Relaxed structures from a DFT study of S substituting for Si at the Σ5 (210)[001] symmetric tilt grain boundary in fluorite NiSi2

They can include metastable forms and reference structures, such as a clean host or a free molecule. Learned potentials proposed many of the starting structures, and made any amorphous part.

A periodic cell (Ni84SSi167), relaxed in r2SCAN with the first 42 atoms held:
252
Lattice="10.7722 0 0 5.3861 12.0437 0 0 0 25.7388" pbc="T T T"
Si 12.147 4.046 0.102
Si 4.014 4.057 0.12
Ni 2.696 5.966 0.09
Si 9.455 10.068 0.102
Si 12.093 10.079 0.12
Ni 10.775 11.988 0.09
Si 9.263 4.115 0.163
Si 6.57 10.136 0.163
Si 6.797 3.93 0.279
Si 14.876 9.952 0.279
Ni 10.621 0.058 0.409
Ni 7.928 6.08 0.409
Si 1.195 1.73 1.262
Si 4.316 1.717 1.298
Si 9.155 1.817 1.287
Si 12.395 7.739 1.298
Si 6.462 7.84 1.287
Si 9.274 7.751 1.262
Ni 6.696 1.787 1.36
Ni 4.003 7.809 1.36
Ni 10.716 3.628 1.915
Ni 8.023 9.65 1.915
Ni 5.268 3.761 1.99
Ni 13.347 9.783 1.99
Si 3.988 5.501 23.761
Si 6.817 5.533 23.784
Si 9.336 5.643 23.813
Si 12.13 5.596 23.805
Si 12.068 11.523 23.761
Si 9.437 11.618 23.805
Si 14.896 11.555 23.784
Si 6.643 11.665 23.813
Ni 5.478 3.757 24.126
Ni 10.667 3.772 24.136
Ni 7.974 9.794 24.136
Ni 13.557 9.779 24.126
Si 9.615 1.795 24.716
Si 6.922 7.817 24.716
Si 6.573 1.77 24.83
Si 3.88 7.792 24.83
Si 2.765 2.062 25.245
Si 10.844 8.084 25.245
Si 12.137 5.443 2.301
Si 3.979 5.638 2.286
Si 9.444 11.463 2.307
Si 12.06 11.663 2.288
Si 6.718 5.472 2.418
Si 9.368 5.47 2.355
Si 6.676 11.491 2.357
Si 14.796 11.495 2.422
Ni 2.698 1.204 3.013
Ni 10.778 7.226 3.014
Ni 8.147 1.217 3.22
Ni 5.453 7.236 3.216
Si 6.709 2.99 3.597
Si 12.109 3.002 3.645
Si 9.42 9.029 3.634
Si 14.788 9.01 3.597
Si 4.006 3.023 3.688
Si 9.451 3.013 3.733
Si 6.751 9.039 3.721
Si 12.085 9.046 3.69
Ni 2.65 4.859 4.136
Ni 10.734 10.883 4.144
Ni 8.097 4.838 4.194
Ni 5.404 10.858 4.197
Si 1.383 0.579 4.834
Si 4.016 0.598 4.831
Si 9.459 6.603 4.834
Si 12.098 6.618 4.831
Si 6.722 0.575 4.871
Si 9.459 0.573 4.897
Si 4.023 6.593 4.863
Si 6.76 6.592 4.893
Ni 5.366 2.372 5.486
Ni 10.834 2.37 5.498
Ni 8.136 8.406 5.471
Ni 13.447 8.393 5.485
Si 4.009 4.203 5.981
Si 6.735 4.174 5.986
Si 9.446 4.188 5.999
Si 12.147 4.212 5.996
Si 6.75 10.213 6.005
Si 9.452 10.238 5.996
Si 12.103 10.232 5.983
Si 14.81 10.2 5.985
Ni 10.793 5.974 6.644
Ni 8.095 12.003 6.644
Ni 5.364 5.946 6.659
Ni 13.462 11.98 6.663
Si 9.443 1.719 7.241
Si 6.721 7.755 7.19
Si 9.467 7.779 7.223
Si 1.37 1.742 7.271
Si 6.728 1.739 7.271
Si 4.053 1.76 7.295
Si 4.021 7.752 7.28
Si 12.133 7.778 7.294
Ni 8.101 3.553 7.744
Ni 5.392 9.568 7.747
Ni 2.696 3.591 7.78
Ni 10.791 9.614 7.768
Si 6.723 5.31 8.434
Si 9.447 5.338 8.425
Si 12.114 5.357 8.448
Si 6.75 11.355 8.423
Si 9.433 11.387 8.44
Si 4.063 5.338 8.501
Si 14.797 11.324 8.454
Si 12.147 11.364 8.488
Ni 8.075 7.126 8.92
Ni 10.778 1.055 9.029
Ni 5.402 1.105 9.084
Ni 13.459 7.128 9.099
Si 9.459 2.88 9.515
Si 6.749 8.925 9.522
Si 9.406 8.97 9.533
Si 1.329 2.929 9.565
Si 6.774 2.918 9.629
Si 4.05 2.967 9.635
Si 4.042 8.969 9.628
Si 12.095 8.991 9.659
Ni 8.082 10.75 10.233
Ni 5.444 4.709 10.259
Ni 10.789 4.713 10.257
Ni 13.482 10.762 10.275
Si 6.784 6.485 10.816
Si 9.287 6.53 10.789
Si 6.708 0.445 10.945
Si 9.523 0.387 10.94
Si 1.284 0.477 10.921
Si 4.083 0.496 10.893
Si 12.148 6.525 10.909
Si 4.019 6.42 10.95
Ni 5.449 8.276 11.243
Ni 2.631 2.258 11.258
Ni 8.192 2.256 11.293
Ni 10.632 8.242 11.267
S 9.143 4.447 11.834
Si 6.56 10.198 11.839
Si 12.461 4.279 11.937
Si 9.546 10.243 11.971
Si 5.359 3.976 12.384
Si 13.39 9.973 12.372
Ni 5.359 0.027 12.95
Si 9.662 1.778 13.022
Si 6.658 1.948 12.98
Si 4.079 1.972 12.995
Ni 13.504 6.114 13.022
Si 6.829 7.923 13.036
Si 4.035 8.013 12.98
Si 12.132 7.992 12.987
Si 1.253 2.133 13.125
Si 9.399 8.111 13.208
Ni 5.611 11.874 13.257
Ni 8.19 6.125 13.609
Si 9.707 4.254 14.13
Si 14.955 10.301 14.14
Si 3.77 4.304 14.165
Si 6.882 4.333 14.177
Ni 12.105 4.252 14.17
Si 7.05 10.175 14.163
Ni 9.462 10.243 14.238
Si 11.858 10.341 14.175
Ni 8.191 2.433 14.701
Ni 2.796 2.274 14.842
Ni 5.423 8.434 14.82
Ni 10.942 8.314 14.893
Si 4.091 0.386 15.157
Si 6.734 0.612 15.163
Si 9.514 0.553 15.202
Si 12.188 6.408 15.17
Si 4.028 6.604 15.186
Si 1.371 0.541 15.278
Si 6.737 6.609 15.331
Si 9.507 6.605 15.393
Ni 5.357 4.807 15.908
Ni 13.47 10.881 15.882
Ni 10.748 4.804 16.12
Ni 8.02 10.831 16.104
Si 1.377 3.023 16.476
Si 6.763 3.02 16.479
Si 9.456 9.057 16.483
Si 14.813 9.063 16.533
Si 4.052 2.995 16.562
Si 9.418 3.018 16.576
Si 6.72 9.034 16.62
Si 12.183 9.05 16.585
Ni 5.437 1.173 16.987
Ni 13.513 7.19 17.023
Ni 10.757 1.183 17.056
Ni 8.07 7.221 17.122
Si 4.05 5.414 17.718
Si 6.703 5.439 17.712
Si 9.45 11.478 17.744
Si 12.141 11.455 17.702
Si 14.786 11.467 17.713
Si 9.402 5.443 17.777
Si 12.15 5.449 17.767
Si 6.702 11.472 17.773
Ni 8.025 3.641 18.348
Ni 2.709 3.636 18.371
Ni 5.332 9.669 18.38
Ni 10.796 9.672 18.363
Si 4.07 1.811 18.85
Si 1.337 1.84 18.864
Si 6.709 1.805 18.862
Si 9.408 1.825 18.864
Si 4.023 7.826 18.881
Si 12.139 7.832 18.864
Si 6.71 7.854 18.906
Si 9.431 7.873 18.896
Ni 8.063 0.036 19.51
Ni 2.705 0.067 19.534
Ni 5.371 6.053 19.514
Ni 10.779 6.083 19.548
Si 6.711 4.263 20.13
Si 9.413 4.288 20.112
Si 6.728 10.319 20.121
Si 14.783 10.293 20.143
Si 4.027 4.253 20.168
Si 12.119 4.269 20.152
Si 9.43 10.299 20.15
Si 12.108 10.282 20.169
Ni 5.38 2.42 20.642
Ni 10.744 2.452 20.625
Ni 13.455 8.445 20.647
Ni 8.059 8.486 20.646
Si 6.731 0.646 21.311
Si 1.352 0.705 21.332
Si 9.401 0.666 21.299
Si 4.035 6.665 21.312
Si 6.714 6.688 21.302
Si 9.429 6.725 21.338
Si 4.009 0.68 21.37
Si 12.09 6.699 21.375
Ni 8.074 4.926 21.895
Ni 5.381 10.953 21.899
Ni 2.679 4.902 21.951
Ni 10.758 10.928 21.951
Si 6.746 3.059 22.426
Si 9.397 3.098 22.41
Si 6.701 9.125 22.417
Si 14.827 9.083 22.429
Si 4.045 3.049 22.509
Si 12.078 3.086 22.508
Si 9.39 9.113 22.516
Si 12.12 9.074 22.513
Ni 2.654 1.31 23.136
Ni 8.071 1.269 23.113
Ni 5.377 7.29 23.111
Ni 10.734 7.332 23.137

A periodic cell (Ni84SSi167), relaxed in r2SCAN with the first 42 atoms held:
252
Lattice="10.7722 0 0 5.3861 12.0437 0 0 0 25.7388" pbc="T T T"
Si 12.147 4.046 0.102
Si 4.014 4.057 0.12
Ni 2.696 5.966 0.09
Si 9.455 10.068 0.102
Si 12.093 10.079 0.12
Ni 10.775 11.988 0.09
Si 9.263 4.115 0.163
Si 6.57 10.136 0.163
Si 6.797 3.93 0.279
Si 14.876 9.952 0.279
Ni 10.621 0.058 0.409
Ni 7.928 6.08 0.409
Si 1.195 1.73 1.262
Si 4.316 1.717 1.298
Si 9.155 1.817 1.287
Si 12.395 7.739 1.298
Si 6.462 7.84 1.287
Si 9.274 7.751 1.262
Ni 6.696 1.787 1.36
Ni 4.003 7.809 1.36
Ni 10.716 3.628 1.915
Ni 8.023 9.65 1.915
Ni 5.268 3.761 1.99
Ni 13.347 9.783 1.99
Si 3.988 5.501 23.761
Si 6.817 5.533 23.784
Si 9.336 5.643 23.813
Si 12.13 5.596 23.805
Si 12.068 11.523 23.761
Si 9.437 11.618 23.805
Si 14.896 11.555 23.784
Si 6.643 11.665 23.813
Ni 5.478 3.757 24.126
Ni 10.667 3.772 24.136
Ni 7.974 9.794 24.136
Ni 13.557 9.779 24.126
Si 9.615 1.795 24.716
Si 6.922 7.817 24.716
Si 6.573 1.77 24.83
Si 3.88 7.792 24.83
Si 2.765 2.062 25.245
Si 10.844 8.084 25.245
Si 12.137 5.443 2.304
Si 3.981 5.64 2.288
Si 9.445 11.466 2.308
Si 12.061 11.661 2.29
Si 6.719 5.472 2.422
Si 9.369 5.471 2.357
Si 6.676 11.493 2.359
Si 14.798 11.494 2.423
Ni 2.698 1.207 3.012
Ni 10.777 7.23 3.011
Ni 8.149 1.211 3.23
Ni 5.456 7.238 3.218
Si 6.711 2.989 3.597
Si 12.108 3.002 3.647
Si 9.417 9.03 3.645
Si 14.792 9.014 3.595
Si 4.009 3.022 3.691
Si 9.45 3.012 3.735
Si 6.754 9.039 3.732
Si 12.085 9.051 3.688
Ni 2.653 4.86 4.138
Ni 10.733 10.887 4.147
Ni 8.099 4.836 4.194
Ni 5.404 10.861 4.199
Si 1.383 0.582 4.835
Si 4.017 0.603 4.832
Si 9.457 6.605 4.829
Si 12.1 6.624 4.823
Si 6.73 0.57 4.892
Si 9.453 0.567 4.919
Si 4.029 6.595 4.866
Si 6.767 6.594 4.897
Ni 5.376 2.373 5.486
Ni 10.829 2.37 5.503
Ni 8.135 8.401 5.496
Ni 13.452 8.401 5.475
Si 4.019 4.206 5.981
Si 6.74 4.177 5.991
Si 9.447 4.192 6.003
Si 12.145 4.213 5.994
Si 6.752 10.22 6.008
Si 9.451 10.241 6
Si 12.102 10.232 5.987
Si 14.817 10.202 5.996
Ni 10.789 5.984 6.628
Ni 8.094 12.007 6.644
Ni 5.38 5.955 6.66
Ni 13.462 11.967 6.713
Si 6.74 7.748 7.235
Si 1.363 1.741 7.277
Si 6.729 1.744 7.284
Si 9.443 1.724 7.258
Si 4.062 1.756 7.292
Si 4.039 7.766 7.259
Si 9.454 7.772 7.256
Si 12.131 7.783 7.271
Ni 2.703 3.582 7.769
Ni 8.104 3.561 7.753
Ni 5.406 9.586 7.759
Ni 10.784 9.616 7.772
Si 9.448 5.353 8.416
Si 12.122 5.364 8.422
Si 6.753 11.377 8.433
Si 9.429 11.395 8.441
Si 4.071 5.331 8.482
Si 6.729 5.313 8.451
Si 12.15 11.345 8.548
Si 14.804 11.318 8.518
Ni 8.082 7.112 9.01
Ni 13.476 7.129 9.049
Ni 5.404 1.108 9.091
Ni 10.768 1.079 9.055
Si 9.453 2.923 9.543
Si 6.769 8.941 9.53
Si 9.401 8.98 9.545
Si 6.775 2.931 9.636
Si 1.331 2.957 9.556
Si 4.037 2.965 9.636
Si 4.079 8.935 9.618
Si 12.101 8.973 9.619
Ni 10.783 4.75 10.227
Ni 8.087 10.775 10.247
Ni 5.425 4.704 10.253
Ni 13.498 10.699 10.347
Si 1.279 0.497 10.925
Si 4.079 0.532 10.902
Si 4.022 6.434 10.897
Si 6.827 6.389 10.925
Si 9.34 6.506 10.885
Si 12.167 6.544 10.858
Si 6.72 0.443 10.95
Si 9.518 0.385 10.976
Ni 5.491 8.256 11.248
Ni 10.667 8.279 11.249
Ni 2.601 2.283 11.262
Ni 8.185 2.268 11.274
Si 9.231 4.247 11.842
Si 6.527 10.233 11.837
Si 12.284 4.274 11.951
Si 9.596 10.28 11.956
Si 5.305 3.978 12.375
S 13.395 9.89 12.511
Ni 13.458 6.15 12.936
Ni 5.393 0.063 12.971
Si 9.606 1.933 13.029
Si 4.068 1.975 12.993
Si 6.696 2.003 12.971
Si 4.133 7.893 12.979
Si 6.892 7.929 13.021
Si 12.068 7.937 12.982
Si 1.265 2.108 13.141
Si 9.356 8.124 13.149
Ni 5.508 11.944 13.213
Ni 8.226 5.99 13.296
Si 9.706 4.233 14.146
Si 6.886 4.307 14.128
Si 7.066 10.218 14.128
Si 14.982 10.31 14.135
Si 3.754 4.332 14.16
Ni 12.168 4.279 14.217
Ni 9.457 10.269 14.221
Si 11.821 10.366 14.193
Ni 2.794 2.276 14.848
Ni 8.148 2.415 14.775
Ni 5.435 8.431 14.784
Ni 10.91 8.323 14.852
Si 4.093 0.402 15.155
Si 6.731 0.611 15.166
Si 9.483 0.569 15.207
Si 12.18 6.423 15.179
Si 4.034 6.596 15.214
Si 6.791 6.58 15.232
Si 1.346 0.549 15.261
Si 9.454 6.594 15.289
Ni 5.386 4.814 15.887
Ni 13.467 10.848 15.853
Ni 10.709 4.819 16.087
Ni 8.01 10.845 16.086
Si 1.367 3.041 16.466
Si 6.749 3.025 16.512
Si 4.048 9.046 16.527
Si 9.448 9.071 16.466
Si 4.069 2.994 16.552
Si 9.409 3.021 16.601
Si 6.711 9.045 16.601
Si 12.162 9.029 16.571
Ni 5.433 1.162 17.001
Ni 13.507 7.191 17.025
Ni 10.753 1.189 17.055
Ni 8.065 7.22 17.059
Si 4.061 5.419 17.705
Si 6.707 5.443 17.704
Si 12.13 5.45 17.749
Si 12.141 11.441 17.689
Si 9.439 11.474 17.741
Si 14.78 11.464 17.694
Si 9.393 5.454 17.771
Si 6.7 11.478 17.769
Ni 2.708 3.646 18.352
Ni 8.025 3.649 18.37
Ni 5.331 9.672 18.373
Ni 10.787 9.668 18.356
Si 4.061 1.812 18.848
Si 1.34 1.843 18.858
Si 6.709 1.806 18.863
Si 9.405 1.826 18.869
Si 4.018 7.829 18.878
Si 12.135 7.833 18.863
Si 6.713 7.851 18.875
Si 9.421 7.866 18.865
Ni 8.063 0.032 19.498
Ni 2.7 0.067 19.536
Ni 5.374 6.058 19.507
Ni 10.775 6.085 19.541
Si 6.708 4.27 20.138
Si 9.414 4.294 20.118
Si 12.12 4.273 20.145
Si 6.722 10.319 20.116
Si 9.428 10.298 20.145
Si 14.785 10.293 20.14
Si 4.024 4.257 20.159
Si 12.102 10.28 20.163
Ni 5.375 2.424 20.638
Ni 10.748 2.455 20.622
Ni 13.454 8.447 20.646
Ni 8.056 8.481 20.625
Si 6.729 0.645 21.303
Si 1.351 0.704 21.332
Si 9.402 0.664 21.293
Si 4.036 6.668 21.309
Si 6.712 6.688 21.297
Si 9.428 6.726 21.334
Si 4.008 0.68 21.367
Si 12.086 6.701 21.37
Ni 2.679 4.904 21.947
Ni 8.074 4.929 21.901
Ni 10.757 10.929 21.95
Ni 5.382 10.952 21.901
Si 6.745 3.06 22.424
Si 9.397 3.099 22.408
Si 6.703 9.122 22.409
Si 14.826 9.083 22.428
Si 4.042 3.051 22.508
Si 12.08 3.088 22.507
Si 9.388 9.112 22.508
Si 12.12 9.075 22.511
Ni 2.655 1.31 23.135
Ni 8.07 1.269 23.107
Ni 5.378 7.291 23.11
Ni 10.733 7.332 23.136

A periodic cell (Ni84SSi167), relaxed in r2SCAN with the first 42 atoms held:
252
Lattice="10.7722 0 0 5.3861 12.0437 0 0 0 25.7388" pbc="T T T"
Si 12.147 4.046 0.102
Si 4.014 4.057 0.12
Ni 2.696 5.966 0.09
Si 9.455 10.068 0.102
Si 12.093 10.079 0.12
Ni 10.775 11.988 0.09
Si 9.263 4.115 0.163
Si 6.57 10.136 0.163
Si 6.797 3.93 0.279
Si 14.876 9.952 0.279
Ni 10.621 0.058 0.409
Ni 7.928 6.08 0.409
Si 1.195 1.73 1.262
Si 4.316 1.717 1.298
Si 9.155 1.817 1.287
Si 12.395 7.739 1.298
Si 6.462 7.84 1.287
Si 9.274 7.751 1.262
Ni 6.696 1.787 1.36
Ni 4.003 7.809 1.36
Ni 10.716 3.628 1.915
Ni 8.023 9.65 1.915
Ni 5.268 3.761 1.99
Ni 13.347 9.783 1.99
Si 3.988 5.501 23.761
Si 6.817 5.533 23.784
Si 9.336 5.643 23.813
Si 12.13 5.596 23.805
Si 12.068 11.523 23.761
Si 9.437 11.618 23.805
Si 14.896 11.555 23.784
Si 6.643 11.665 23.813
Ni 5.478 3.757 24.126
Ni 10.667 3.772 24.136
Ni 7.974 9.794 24.136
Ni 13.557 9.779 24.126
Si 9.615 1.795 24.716
Si 6.922 7.817 24.716
Si 6.573 1.77 24.83
Si 3.88 7.792 24.83
Si 2.765 2.062 25.245
Si 10.844 8.084 25.245
Si 12.143 5.437 2.294
Si 3.983 5.636 2.272
Si 9.447 11.458 2.304
Si 12.061 11.66 2.282
Si 6.722 5.465 2.419
Si 9.373 5.467 2.354
Si 6.675 11.485 2.356
Si 14.802 11.487 2.421
Ni 2.696 1.193 3.012
Ni 10.787 7.221 2.998
Ni 8.154 1.203 3.212
Ni 5.453 7.228 3.211
Si 6.717 2.977 3.586
Si 12.108 2.991 3.641
Si 9.43 9.023 3.619
Si 14.791 9.003 3.592
Si 4.015 3.002 3.68
Si 9.453 3 3.733
Si 6.751 9.03 3.711
Si 12.091 9.036 3.685
Ni 2.666 4.843 4.116
Ni 10.741 10.874 4.137
Ni 8.108 4.821 4.19
Ni 5.406 10.844 4.2
Si 1.383 0.563 4.833
Si 4.02 0.58 4.825
Si 9.472 6.588 4.812
Si 12.115 6.604 4.8
Si 6.738 0.554 4.866
Si 9.454 0.555 4.898
Si 4.028 6.58 4.855
Si 6.774 6.579 4.877
Ni 8.149 8.388 5.438
Ni 5.386 2.344 5.46
Ni 10.824 2.35 5.494
Ni 13.455 8.377 5.479
Si 4.04 4.183 5.949
Si 6.744 4.148 5.966
Si 9.451 4.178 6.016
Si 12.155 4.187 5.964
Si 6.76 10.186 5.997
Si 9.456 10.214 5.983
Si 12.108 10.214 5.977
Si 14.811 10.184 5.988
Ni 5.389 5.936 6.644
Ni 10.817 5.955 6.591
Ni 8.098 11.972 6.638
Ni 13.464 11.955 6.664
Si 9.44 1.696 7.245
Si 6.726 7.761 7.153
Si 9.492 7.753 7.198
Si 1.363 1.703 7.255
Si 4.082 1.707 7.265
Si 6.727 1.708 7.272
Si 4.047 7.743 7.263
Si 12.133 7.754 7.277
Ni 2.727 3.524 7.696
Ni 8.086 3.517 7.735
Ni 5.403 9.57 7.748
Ni 10.788 9.595 7.748
Si 4.045 5.293 8.44
Si 6.749 5.27 8.414
Si 9.474 5.335 8.417
Si 12.167 5.326 8.369
Si 9.422 11.338 8.443
Si 6.747 11.354 8.421
Si 12.155 11.322 8.49
Si 14.8 11.309 8.468
Ni 8.076 7.134 8.842
Ni 10.762 1.061 9.048
Ni 13.489 7.1 9.048
Ni 5.398 1.057 9.078
Si 1.408 2.875 9.503
Si 9.46 2.928 9.509
Si 6.776 8.908 9.514
Si 9.402 8.938 9.544
Si 4.014 2.894 9.589
Si 6.773 2.885 9.649
Si 4.074 8.907 9.625
Si 12.096 8.929 9.615
Ni 10.932 4.641 10.138
Ni 5.343 4.639 10.2
Ni 8.052 10.767 10.242
Ni 13.49 10.664 10.258
Si 6.646 6.428 10.577
Si 6.722 0.367 10.933
Si 1.268 0.474 10.927
Si 4.097 0.485 10.903
Si 3.966 6.383 10.934
Si 12.109 6.533 10.853
Si 9.543 0.25 10.984
Ni 8.223 2.132 11.24
Ni 2.624 2.231 11.269
Ni 5.488 8.197 11.255
Ni 10.669 8.318 11.264
S 8.482 5.928 11.59
Si 9.518 3.983 11.787
Si 6.545 10.163 11.828
Si 12.327 4.255 11.936
Si 9.518 10.235 11.967
Si 5.368 3.982 12.37
Si 13.311 9.903 12.356
Ni 5.385 0.045 12.947
Si 6.711 1.978 12.945
Si 9.594 1.802 13.03
Si 4.097 1.979 12.99
Ni 13.477 6.09 12.982
Si 12.059 7.919 13.001
Si 4.027 7.996 12.981
Si 1.237 2.097 13.124
Si 6.746 8.001 13.131
Ni 5.554 11.864 13.184
Si 9.441 8.181 13.255
Ni 8.134 6.283 13.736
Si 14.881 10.327 14.141
Si 3.769 4.301 14.157
Si 9.57 4.333 14.161
Ni 12.158 4.262 14.216
Si 6.872 4.383 14.181
Si 7.016 10.207 14.168
Ni 9.461 10.281 14.246
Si 11.863 10.352 14.19
Ni 2.786 2.259 14.833
Ni 8.139 2.433 14.752
Ni 10.954 8.349 14.944
Ni 5.331 8.487 14.875
Si 4.084 0.398 15.157
Si 6.692 0.629 15.159
Si 9.478 0.578 15.23
Si 12.172 6.415 15.175
Si 3.984 6.61 15.189
Si 1.339 0.547 15.265
Si 6.673 6.671 15.406
Si 9.5 6.672 15.47
Ni 5.331 4.824 15.917
Ni 13.439 10.923 15.909
Ni 10.714 4.816 16.096
Ni 7.991 10.843 16.104
Si 1.369 3.046 16.462
Si 6.728 3.039 16.496
Si 9.435 9.084 16.505
Si 4.026 3.009 16.559
Si 9.398 3.031 16.582
Si 6.688 9.055 16.643
Si 12.181 9.084 16.625
Si 14.763 9.102 16.576
Ni 5.399 1.191 17
Ni 13.485 7.198 17.043
Ni 10.752 1.207 17.053
Ni 8.045 7.256 17.185
Si 4.029 5.43 17.732
Si 6.686 5.453 17.723
Si 12.113 11.486 17.717
Si 14.773 11.496 17.722
Si 9.384 5.46 17.782
Si 12.12 5.454 17.765
Si 6.686 11.491 17.783
Si 9.422 11.492 17.751
Ni 2.688 3.651 18.372
Ni 8.01 3.657 18.356
Ni 5.311 9.695 18.402
Ni 10.777 9.697 18.382
Si 4.046 1.826 18.858
Si 6.692 1.82 18.861
Si 9.396 1.844 18.866
Si 1.327 1.852 18.863
Si 4.011 7.836 18.887
Si 12.116 7.845 18.878
Si 6.685 7.883 18.941
Si 9.422 7.895 18.927
Ni 2.689 0.077 19.546
Ni 8.051 0.057 19.516
Ni 5.361 6.065 19.525
Ni 10.764 6.092 19.552
Si 6.7 4.277 20.141
Si 9.401 4.297 20.117
Si 6.717 10.329 20.134
Si 4.016 4.263 20.165
Si 12.106 4.281 20.155
Si 9.414 10.312 20.165
Si 12.103 10.296 20.176
Si 14.764 10.312 20.158
Ni 5.369 2.431 20.642
Ni 10.735 2.462 20.624
Ni 8.049 8.502 20.671
Ni 13.445 8.453 20.651
Si 1.341 0.715 21.338
Si 6.722 0.659 21.316
Si 9.395 0.676 21.303
Si 4.023 6.673 21.32
Si 6.71 6.694 21.309
Si 9.417 6.734 21.345
Si 4.004 0.687 21.372
Si 12.085 6.702 21.375
Ni 8.069 4.931 21.902
Ni 5.373 10.962 21.907
Ni 2.674 4.905 21.953
Ni 10.757 10.936 21.955
Si 6.741 3.061 22.426
Si 9.391 3.103 22.413
Si 6.69 9.134 22.429
Si 14.823 9.086 22.43
Si 4.039 3.054 22.512
Si 12.075 3.089 22.507
Si 9.39 9.119 22.525
Si 12.114 9.08 22.518
Ni 2.652 1.312 23.137
Ni 8.068 1.273 23.116
Ni 5.374 7.292 23.114
Ni 10.733 7.334 23.137
